Relaxed surfaces of Th2SBr2 (R-3m)

Miller indices refer to the conventional cell with roughly a = 4.1 Å, c = 32.3 Å. A slab's termination, or an adsorbate's site, needn't be the most stable one. Unless it was free, the lattice is the bulk crystal's, which may come from another functional.

A (0001) slab (4 Br, 2 S and 4 Th atoms), relaxed in r2SCAN+rVV10:
10
Lattice="4.0741 0 0 -2.037 3.5282 0 0 0 32.3694" pbc="T T F"
Br 0 0 7.795
Th 2.037 1.176 9.756
S 0 2.352 11.228
Th 0 0 12.701
Br 2.037 1.176 14.657
Br 0 2.352 17.712
Th 0 0 19.668
S 2.037 1.176 21.141
Th 0 2.352 22.613
Br 0 0 24.575
